Relaxed structures: amorphous Hf0.6Tb0.4O1.8 on 4H-SiC

The learned potential PET-MAD made the insulator by melting and quenching. DFT then relaxed each cell, the stacks only partly.

A periodic stack with two interfaces, and hydrogen caps where the channel is cut (C120H24Hf21O75Si120Tb14), relaxed in r2SCAN:
374
Lattice="9.2284 5.328 0 -9.2284 5.328 0 0 0 44.7401" pbc="T T T"
Si -0.002 5.396 0.003
Si -4.609 7.977 0.026
Si -4.609 2.685 0.07
Si 3.103 5.308 0.122
Si 6.13 5.337 0.083
Si 1.536 7.992 0.074
C 0.021 1.798 0.526
C -3.061 1.802 0.63
C 3.066 1.785 0.602
C 7.674 4.449 0.64
C -4.627 4.452 0.639
C -1.524 4.457 0.596
C 1.526 4.464 0.613
C -3.065 7.085 0.57
C -0.017 7.142 0.647
C 1.494 9.777 0.59
C 4.62 4.415 0.689
C 3.085 7.105 0.659
Si -3.068 1.784 2.52
Si 0.008 1.779 2.466
Si 3.07 1.778 2.497
Si -4.614 4.444 2.515
Si -1.536 4.442 2.497
Si 1.531 4.438 2.51
Si 4.617 4.429 2.55
Si -3.072 7.098 2.493
Si -0.008 7.112 2.527
Si 3.078 7.105 2.543
Si -1.536 9.767 2.516
Si 1.524 9.773 2.499
C -1.538 0.888 3.142
C 1.538 0.888 3.142
C -6.152 3.552 3.142
C -3.076 3.552 3.142
C 0 3.552 3.142
C 3.076 3.552 3.142
C 6.152 3.552 3.142
C -4.614 6.216 3.142
C -1.538 6.216 3.142
C 1.538 6.216 3.142
C 4.614 6.216 3.142
C 0 8.88 3.142
Si -1.538 0.888 5.036
Si 1.538 0.888 5.036
Si -6.152 3.552 5.036
Si -3.076 3.552 5.036
Si 0 3.552 5.036
Si 3.076 3.552 5.036
Si 6.152 3.552 5.036
Si -4.614 6.216 5.036
Si -1.538 6.216 5.036
Si 1.538 6.216 5.036
Si 4.614 6.216 5.036
Si 0 8.88 5.036
C -3.076 1.776 5.666
C 0 1.776 5.666
C 3.076 1.776 5.666
C -7.69 4.44 5.666
C -4.614 4.44 5.666
C -1.538 4.44 5.666
C 1.538 4.44 5.666
C 4.614 4.44 5.666
C 7.69 4.44 5.666
C -3.076 7.104 5.666
C 0 7.104 5.666
C 3.076 7.104 5.666
Si -3.076 1.776 7.554
Si 0 1.776 7.554
Si 3.076 1.776 7.554
Si -7.69 4.44 7.554
Si -4.614 4.44 7.554
Si -1.538 4.44 7.554
Si 1.538 4.44 7.554
Si 4.614 4.44 7.554
Si 7.69 4.44 7.554
Si -3.076 7.104 7.554
Si 0 7.104 7.554
Si 3.076 7.104 7.554
C 0 0 8.178
C -4.614 2.664 8.178
C -1.538 2.664 8.178
C 1.538 2.664 8.178
C 4.614 2.664 8.178
C -6.152 5.328 8.178
C -3.076 5.328 8.178
C 0 5.328 8.178
C 3.076 5.328 8.178
C 6.152 5.328 8.178
C -1.538 7.992 8.178
C 1.538 7.992 8.178
Si 0 0 10.071
Si -4.614 2.664 10.071
Si -1.538 2.664 10.071
Si 1.538 2.664 10.071
Si 4.614 2.664 10.071
Si -6.152 5.328 10.071
Si -3.076 5.328 10.071
Si 0 5.328 10.071
Si 3.076 5.328 10.071
Si 6.152 5.328 10.071
Si -1.538 7.992 10.071
Si 1.538 7.992 10.071
C -3.076 1.776 10.702
C 0 1.776 10.702
C 3.076 1.776 10.702
C -7.69 4.44 10.702
C -4.614 4.44 10.702
C -1.538 4.44 10.702
C 1.538 4.44 10.702
C 4.614 4.44 10.702
C 7.69 4.44 10.702
C -3.076 7.104 10.702
C 0 7.104 10.702
C 3.076 7.104 10.702
H -3.076 1.776 11.772
H 0 1.776 11.772
H 3.076 1.776 11.772
H -7.69 4.44 11.772
H -4.614 4.44 11.772
H -1.538 4.44 11.772
H 1.538 4.44 11.772
H 4.614 4.44 11.772
H 7.69 4.44 11.772
H -3.076 7.104 11.772
H 0 7.104 11.772
H 3.076 7.104 11.772
H -3.076 1.776 15.632
H 0 1.776 15.632
H 3.076 1.776 15.632
H -7.69 4.44 15.632
H -4.614 4.44 15.632
H -1.538 4.44 15.632
H 1.538 4.44 15.632
H 4.614 4.44 15.632
H 7.69 4.44 15.632
H -3.076 7.104 15.632
H 0 7.104 15.632
H 3.076 7.104 15.632
C -3.076 1.776 16.702
C 0 1.776 16.702
C 3.076 1.776 16.702
C -7.69 4.44 16.702
C -4.614 4.44 16.702
C -1.538 4.44 16.702
C 1.538 4.44 16.702
C 4.614 4.44 16.702
C 7.69 4.44 16.702
C -3.076 7.104 16.702
C 0 7.104 16.702
C 3.076 7.104 16.702
Si 0 0 17.333
Si -4.614 2.664 17.333
Si -1.538 2.664 17.333
Si 1.538 2.664 17.333
Si 4.614 2.664 17.333
Si -6.152 5.328 17.333
Si -3.076 5.328 17.333
Si 0 5.328 17.333
Si 3.076 5.328 17.333
Si 6.152 5.328 17.333
Si -1.538 7.992 17.333
Si 1.538 7.992 17.333
C 0 0 19.227
C -4.614 2.664 19.227
C -1.538 2.664 19.227
C 1.538 2.664 19.227
C 4.614 2.664 19.227
C -6.152 5.328 19.227
C -3.076 5.328 19.227
C 0 5.328 19.227
C 3.076 5.328 19.227
C 6.152 5.328 19.227
C -1.538 7.992 19.227
C 1.538 7.992 19.227
Si -3.076 1.776 19.85
Si 0 1.776 19.85
Si 3.076 1.776 19.85
Si -7.69 4.44 19.85
Si -4.614 4.44 19.85
Si -1.538 4.44 19.85
Si 1.538 4.44 19.85
Si 4.614 4.44 19.85
Si 7.69 4.44 19.85
Si -3.076 7.104 19.85
Si 0 7.104 19.85
Si 3.076 7.104 19.85
C -3.076 1.776 21.738
C 0 1.776 21.738
C 3.076 1.776 21.738
C -7.69 4.44 21.738
C -4.614 4.44 21.738
C -1.538 4.44 21.738
C 1.538 4.44 21.738
C 4.614 4.44 21.738
C 7.69 4.44 21.738
C -3.076 7.104 21.738
C 0 7.104 21.738
C 3.076 7.104 21.738
Si -1.538 0.888 22.369
Si 1.538 0.888 22.369
Si -6.152 3.552 22.369
Si -3.076 3.552 22.369
Si 0 3.552 22.369
Si 3.076 3.552 22.369
Si 6.152 3.552 22.369
Si -4.614 6.216 22.369
Si -1.538 6.216 22.369
Si 1.538 6.216 22.369
Si 4.614 6.216 22.369
Si 0 8.88 22.369
C -1.538 0.888 24.262
C 1.538 0.888 24.262
C -6.152 3.552 24.262
C -3.076 3.552 24.262
C 0 3.552 24.262
C 3.076 3.552 24.262
C 6.152 3.552 24.262
C -4.614 6.216 24.262
C -1.538 6.216 24.262
C 1.538 6.216 24.262
C 4.614 6.216 24.262
C 0 8.88 24.262
Si -3.074 1.775 24.91
Si 0.002 1.78 24.9
Si -4.613 4.432 24.893
Si -1.538 4.434 24.884
Si 1.536 4.438 24.898
Si 4.614 4.436 24.898
Si 7.689 4.44 24.897
Si -6.153 7.097 24.886
Si -3.074 7.096 24.868
Si 0.002 7.103 24.884
Si 3.077 7.103 24.902
Si 1.537 9.766 24.906
C -3.068 7.071 26.727
C 0.013 1.786 26.787
C -4.606 4.41 26.789
C -1.541 4.419 26.768
C 1.531 4.435 26.785
C 4.612 4.42 26.807
C -6.144 7.079 26.765
C -0.001 7.094 26.76
C 3.08 7.095 26.808
C 6.16 7.094 26.835
C -1.539 9.762 26.78
C 1.539 9.757 26.823
Si -4.591 7.94 27.342
Si -0.01 0.019 27.419
Si -1.51 2.664 27.428
Si 1.569 2.658 27.438
Si -6.132 5.315 27.392
Si -3.065 5.31 27.37
Si -0.022 5.322 27.379
Si 3.056 5.311 27.414
Si 6.159 5.301 27.421
Si -1.553 7.966 27.381
Si 1.517 7.96 27.405
Si 4.617 7.971 27.457
O -0.074 0.11 29.035
O 1.668 2.643 29.045
O -3.061 5.3 29.028
O -0.144 5.347 29.005
O -4.529 7.83 28.977
O -1.615 7.933 28.979
O -1.522 2.711 29.11
O -5.978 5.242 29.062
O 3.02 5.307 29.061
O 6.101 5.337 29.093
O 1.534 7.905 29.079
O 4.591 7.954 29.155
Hf 2.926 8.825 30.282
Hf -2.883 1.696 30.395
Tb 4.427 4.262 30.375
Hf -4.511 6.244 30.357
Hf -1.54 4.873 30.524
Tb -0.752 9.141 30.459
Tb 0.463 1.809 30.614
Tb 1.411 5.779 30.621
O 1.284 9.724 31.121
O 0.082 3.947 31.254
O -2.722 3.378 31.43
O 7.816 6.071 31.389
O 4.127 2.407 31.483
O -2.954 5.937 31.543
O -0.387 6.696 31.514
O -5.423 4.819 31.633
O 5.198 5.964 31.698
O 2.795 7.481 31.754
O 2.836 4.836 32.019
O -2.047 8.784 32.239
O 1.455 1.357 32.635
Hf -7.338 4.795 33.001
Tb 2.89 2.945 33.188
Tb -3.687 4.385 33.202
Tb 6.646 5.239 33.34
Hf 3.702 6.332 33.263
Hf -1.064 7.397 33.311
O 0.564 8.719 33.673
O 5.335 7.471 33.95
O -2.073 5.721 34.024
O 4.592 4.671 34.148
O -5.76 4.365 34.192
O 1.879 3.973 34.875
O -5.295 7.25 34.866
O -2.069 8.329 34.925
O 2.939 6.827 35.093
O -7.737 5.488 35.218
O -0.07 6.57 35.296
O 7.367 5.835 35.417
Tb 1.359 8.26 35.787
O -3.777 4.916 35.865
Hf -5.696 5.587 35.877
Hf 0.433 4.725 35.954
Hf -2.343 6.331 35.974
Tb 4.805 7.504 36.145
Hf -0.073 0.936 36.152
O -0.403 2.891 36.216
Tb 3.61 3.704 36.241
Hf 6.808 4.135 36.625
O -0.314 9.521 36.785
O -5.965 3.754 36.961
O 5.111 5.22 37.05
O -3.379 7.741 37.035
O -1.257 5.188 37.244
O 2.848 1.728 37.352
O 1.682 4.805 37.465
O 0.064 1.04 38.172
O -3.24 2.303 38.172
O 0.985 7.823 38.238
Tb -1.252 3.271 38.463
O 7.174 4.687 38.586
O 3.493 6.495 38.605
Hf 0.015 9.578 38.835
Hf 1.927 1.67 39.091
Hf 1.58 6.04 39.109
Hf 5.515 5.895 39.151
Tb 3.415 8.682 39.183
O -7.416 5.022 39.491
O 0.757 3.182 39.607
O -0.047 5.971 40.421
O 3.319 2.171 40.51
O -1.76 3.873 40.489
O -4.42 4.296 40.573
O -0.675 8.934 40.647
O 5.33 4.385 40.738
O 7.074 6.505 40.683
O 4.65 7.114 40.717
O 1.906 7.699 40.682
O 2.473 5.163 40.856
Hf -3.096 3.008 41.586
Tb 0.118 3.932 41.63
Hf 3.688 3.77 41.681
Hf 7.339 4.879 41.805
Tb -4.777 5.962 41.828
Hf 0.045 7.388 41.791
Hf 3.177 6.92 42.033
O -1.557 2.802 43.03
O 1.69 2.937 42.985
O -3.148 5.126 43.045
O 8.897 5.322 43.021
O -1.478 8.106 43.039
O -6.232 5.277 43.123
O 0.003 5.621 43.094
O -4.615 7.972 43.102
O 4.582 7.963 43.148
O 3.263 5.275 43.211
O 6.046 5.326 43.204
O 1.597 7.816 43.153
Si 1.574 2.709 44.619
Si 9.171 5.343 44.643
Si -1.525 2.692 44.684
Si -6.187 5.321 44.729
Si -3.079 5.287 44.679
Si -1.549 8.023 44.712

A periodic stack with two interfaces, and hydrogen caps where the channel is cut (C120H24Hf21O75Si120Tb14), relaxed in r2SCAN:
374
Lattice="9.2284 5.328 0 -9.2284 5.328 0 0 0 44.9478" pbc="T T T"
Si 6.211 5.409 0.006
Si -4.675 7.941 0.01
Si 1.514 8.003 0.006
Si -0.017 10.616 0.046
Si -6.189 5.326 0.08
Si -1.609 8.007 0.057
C 4.636 4.441 0.535
C -3.108 1.845 0.592
C -0.057 1.775 0.586
C 3.021 1.777 0.643
C 1.53 4.434 0.568
C -4.641 4.452 0.625
C -1.549 4.503 0.647
C -3.131 7.107 0.639
C -0.026 7.144 0.629
C 3.047 7.1 0.588
C 7.671 4.453 0.675
C 1.523 9.763 0.664
Si -3.083 1.792 2.499
Si -0.012 1.777 2.5
Si 3.067 1.777 2.527
Si -4.615 4.438 2.511
Si 1.538 4.436 2.484
Si 4.623 4.437 2.481
Si 7.686 4.442 2.536
Si -1.54 4.451 2.514
Si -3.087 7.102 2.521
Si -0.002 7.11 2.515
Si 3.07 7.101 2.493
Si 1.535 9.763 2.537
C -1.538 0.888 3.142
C 1.538 0.888 3.142
C -6.152 3.552 3.142
C -3.076 3.552 3.142
C 0 3.552 3.142
C 3.076 3.552 3.142
C 6.152 3.552 3.142
C -4.614 6.216 3.142
C -1.538 6.216 3.142
C 1.538 6.216 3.142
C 4.614 6.216 3.142
C 0 8.88 3.142
Si -1.538 0.888 5.036
Si 1.538 0.888 5.036
Si -6.152 3.552 5.036
Si -3.076 3.552 5.036
Si 0 3.552 5.036
Si 3.076 3.552 5.036
Si 6.152 3.552 5.036
Si -4.614 6.216 5.036
Si -1.538 6.216 5.036
Si 1.538 6.216 5.036
Si 4.614 6.216 5.036
Si 0 8.88 5.036
C -3.076 1.776 5.666
C 0 1.776 5.666
C 3.076 1.776 5.666
C -7.69 4.44 5.666
C -4.614 4.44 5.666
C -1.538 4.44 5.666
C 1.538 4.44 5.666
C 4.614 4.44 5.666
C 7.69 4.44 5.666
C -3.076 7.104 5.666
C 0 7.104 5.666
C 3.076 7.104 5.666
Si -3.076 1.776 7.554
Si 0 1.776 7.554
Si 3.076 1.776 7.554
Si -7.69 4.44 7.554
Si -4.614 4.44 7.554
Si -1.538 4.44 7.554
Si 1.538 4.44 7.554
Si 4.614 4.44 7.554
Si 7.69 4.44 7.554
Si -3.076 7.104 7.554
Si 0 7.104 7.554
Si 3.076 7.104 7.554
C 0 0 8.178
C -4.614 2.664 8.178
C -1.538 2.664 8.178
C 1.538 2.664 8.178
C 4.614 2.664 8.178
C -6.152 5.328 8.178
C -3.076 5.328 8.178
C 0 5.328 8.178
C 3.076 5.328 8.178
C 6.152 5.328 8.178
C -1.538 7.992 8.178
C 1.538 7.992 8.178
Si 0 0 10.071
Si -4.614 2.664 10.071
Si -1.538 2.664 10.071
Si 1.538 2.664 10.071
Si 4.614 2.664 10.071
Si -6.152 5.328 10.071
Si -3.076 5.328 10.071
Si 0 5.328 10.071
Si 3.076 5.328 10.071
Si 6.152 5.328 10.071
Si -1.538 7.992 10.071
Si 1.538 7.992 10.071
C -3.076 1.776 10.702
C 0 1.776 10.702
C 3.076 1.776 10.702
C -7.69 4.44 10.702
C -4.614 4.44 10.702
C -1.538 4.44 10.702
C 1.538 4.44 10.702
C 4.614 4.44 10.702
C 7.69 4.44 10.702
C -3.076 7.104 10.702
C 0 7.104 10.702
C 3.076 7.104 10.702
H -3.076 1.776 11.772
H 0 1.776 11.772
H 3.076 1.776 11.772
H -7.69 4.44 11.772
H -4.614 4.44 11.772
H -1.538 4.44 11.772
H 1.538 4.44 11.772
H 4.614 4.44 11.772
H 7.69 4.44 11.772
H -3.076 7.104 11.772
H 0 7.104 11.772
H 3.076 7.104 11.772
H -3.076 1.776 15.632
H 0 1.776 15.632
H 3.076 1.776 15.632
H -7.69 4.44 15.632
H -4.614 4.44 15.632
H -1.538 4.44 15.632
H 1.538 4.44 15.632
H 4.614 4.44 15.632
H 7.69 4.44 15.632
H -3.076 7.104 15.632
H 0 7.104 15.632
H 3.076 7.104 15.632
C -3.076 1.776 16.702
C 0 1.776 16.702
C 3.076 1.776 16.702
C -7.69 4.44 16.702
C -4.614 4.44 16.702
C -1.538 4.44 16.702
C 1.538 4.44 16.702
C 4.614 4.44 16.702
C 7.69 4.44 16.702
C -3.076 7.104 16.702
C 0 7.104 16.702
C 3.076 7.104 16.702
Si 0 0 17.333
Si -4.614 2.664 17.333
Si -1.538 2.664 17.333
Si 1.538 2.664 17.333
Si 4.614 2.664 17.333
Si -6.152 5.328 17.333
Si -3.076 5.328 17.333
Si 0 5.328 17.333
Si 3.076 5.328 17.333
Si 6.152 5.328 17.333
Si -1.538 7.992 17.333
Si 1.538 7.992 17.333
C 0 0 19.227
C -4.614 2.664 19.227
C -1.538 2.664 19.227
C 1.538 2.664 19.227
C 4.614 2.664 19.227
C -6.152 5.328 19.227
C -3.076 5.328 19.227
C 0 5.328 19.227
C 3.076 5.328 19.227
C 6.152 5.328 19.227
C -1.538 7.992 19.227
C 1.538 7.992 19.227
Si -3.076 1.776 19.85
Si 0 1.776 19.85
Si 3.076 1.776 19.85
Si -7.69 4.44 19.85
Si -4.614 4.44 19.85
Si -1.538 4.44 19.85
Si 1.538 4.44 19.85
Si 4.614 4.44 19.85
Si 7.69 4.44 19.85
Si -3.076 7.104 19.85
Si 0 7.104 19.85
Si 3.076 7.104 19.85
C -3.076 1.776 21.738
C 0 1.776 21.738
C 3.076 1.776 21.738
C -7.69 4.44 21.738
C -4.614 4.44 21.738
C -1.538 4.44 21.738
C 1.538 4.44 21.738
C 4.614 4.44 21.738
C 7.69 4.44 21.738
C -3.076 7.104 21.738
C 0 7.104 21.738
C 3.076 7.104 21.738
Si -1.538 0.888 22.369
Si 1.538 0.888 22.369
Si -6.152 3.552 22.369
Si -3.076 3.552 22.369
Si 0 3.552 22.369
Si 3.076 3.552 22.369
Si 6.152 3.552 22.369
Si -4.614 6.216 22.369
Si -1.538 6.216 22.369
Si 1.538 6.216 22.369
Si 4.614 6.216 22.369
Si 0 8.88 22.369
C -1.538 0.888 24.262
C 1.538 0.888 24.262
C -6.152 3.552 24.262
C -3.076 3.552 24.262
C 0 3.552 24.262
C 3.076 3.552 24.262
C 6.152 3.552 24.262
C -4.614 6.216 24.262
C -1.538 6.216 24.262
C 1.538 6.216 24.262
C 4.614 6.216 24.262
C 0 8.88 24.262
Si -3.072 1.774 24.888
Si -0.005 1.775 24.878
Si -7.689 4.441 24.903
Si -4.611 4.438 24.887
Si -1.529 4.436 24.9
Si 1.541 4.443 24.895
Si 4.617 4.431 24.883
Si -6.15 7.096 24.891
Si -3.062 7.1 24.888
Si 0.004 7.101 24.903
Si 3.083 7.095 24.914
Si -1.533 9.761 24.899
C -0.001 1.774 26.751
C -7.672 4.441 26.809
C -4.586 4.425 26.786
C -1.506 4.418 26.813
C 1.561 4.434 26.785
C 4.64 4.395 26.755
C -6.135 7.078 26.785
C -3.02 7.076 26.762
C 0.031 7.092 26.79
C 3.111 7.075 26.844
C 6.171 7.085 26.78
C -1.515 9.751 26.79
Si 1.538 2.646 27.343
Si -0.004 0.019 27.421
Si -1.524 2.635 27.41
Si -4.572 2.651 27.413
Si -6.116 5.307 27.409
Si -3.037 5.315 27.377
Si 0.033 5.324 27.439
Si 3.131 5.257 27.435
Si 6.163 5.281 27.361
Si -4.552 7.939 27.38
Si 1.557 7.986 27.415
Si -1.499 7.983 27.457
O -0.004 0.159 29.037
O 1.47 2.64 28.974
O -3.028 5.248 29.05
O 6.095 5.325 28.992
O -4.495 7.807 28.977
O -1.565 2.559 29.105
O -4.413 2.728 29.097
O 3.172 5.107 29.082
O -6.005 5.192 29.102
O 0.024 5.351 29.102
O -1.446 7.935 29.076
O 1.584 8.03 29.059
Tb 3.267 3.049 30.346
Hf -4.449 4.553 30.343
Hf 6.192 6.744 30.275
Tb -7.875 4.55 30.378
Tb 1.796 6.229 30.405
Tb -1.537 6.329 30.447
Hf 0.065 2.681 30.526
O 1.499 4.099 31.163
O -1.341 1.306 31.415
O 1.539 1.507 31.39
O -3.975 2.85 31.535
O -3.429 5.936 31.637
O -5.914 4.697 31.738
O -0.974 3.904 31.804
O 1.816 8.078 31.765
O 5.718 5.475 31.914
O 0.09 6.376 32.004
O 4.386 3.056 32.303
O 3.043 6.018 32.422
O 0.261 9.995 32.547
O -1.651 8.192 32.59
Hf 7.508 5.082 32.82
Hf 3.572 8.057 32.868
Tb 0.925 4.67 33.185
Tb -7.04 5.891 33.218
Hf -3.444 7.252 33.157
Hf 0.344 7.982 33.248
Tb -2.283 3.104 33.334
Hf 4.309 4.835 33.46
O -4.355 3.962 33.781
O 2.177 8.947 34.138
O -1.488 1.16 34.159
O 6.055 3.979 34.264
O -5.056 6.519 34.344
O 2.785 3.908 34.404
O 4.542 6.658 34.51
O -0.443 3.747 34.657
O -2.499 5.953 34.665
O 0.434 6.406 34.702
O -0.137 9.041 35.378
Hf -4.189 4.93 35.491
O -7.717 6.159 35.526
O -2.803 3.393 35.77
Hf -0.911 5.459 35.826
Tb -0.626 1.974 36.108
Tb 3.292 2.461 36.068
Hf 1.658 9.555 36.077
O -5.558 3.484 36.35
Hf 5.111 7.185 36.398
Tb -2.152 9.224 36.383
O 6.822 6.106 36.708
O 4.98 3.524 36.998
O -4.937 5.994 37.057
O -1.612 6.76 37.203
O -0.632 4.001 37.345
O 2.446 3.307 37.985
O 4.32 6.039 37.959
O -7.439 4.509 38.097
O -3.659 3.099 38.215
O 0.056 1.475 38.389
O -1.057 9.077 38.414
Hf 4.218 3.966 38.808
Tb -5.271 4.697 38.831
Hf -1.793 3.673 38.947
Hf -1.942 7.302 39.166
Hf 0.248 10.25 39.428
Hf 1.199 2.778 39.505
O -2.61 5.306 39.585
Hf 5.108 6.972 39.638
O -3.681 8.021 39.566
O -2.301 2.16 40.299
O -0.222 3.898 40.255
O 3.821 8.189 40.339
O 4.787 5.188 40.351
O 2.982 3.099 40.564
O 1.021 1.237 40.805
O 1.296 9.108 40.813
O 8.072 4.689 40.938
O -5.666 5.427 40.893
O -0.91 7.099 40.851
Hf -6.185 3.697 42.038
Tb -1.503 5.091 42.008
Hf -6.384 6.966 42.041
Tb -0.985 1.314 42.095
Hf -0.263 8.616 42.114
Tb 4.884 4.395 42.328
O 3.221 5.293 43.248
O 1.438 2.412 43.267
O -4.863 2.822 43.252
O -1.551 2.995 43.301
O -3.13 5.386 43.313
O 0.028 5.52 43.328
O 6.402 5.561 43.309
O -4.894 7.803 43.268
O 1.497 8.149 43.266
O -6.287 5.317 43.356
O -1.704 8.065 43.374
O -0.033 10.418 43.352
Si 1.478 2.645 44.909
Si -4.672 2.699 44.886
Si -1.575 2.775 44.936
Si -3.11 5.348 44.923
Si 3.068 5.331 44.86
Si -0.001 5.377 44.936
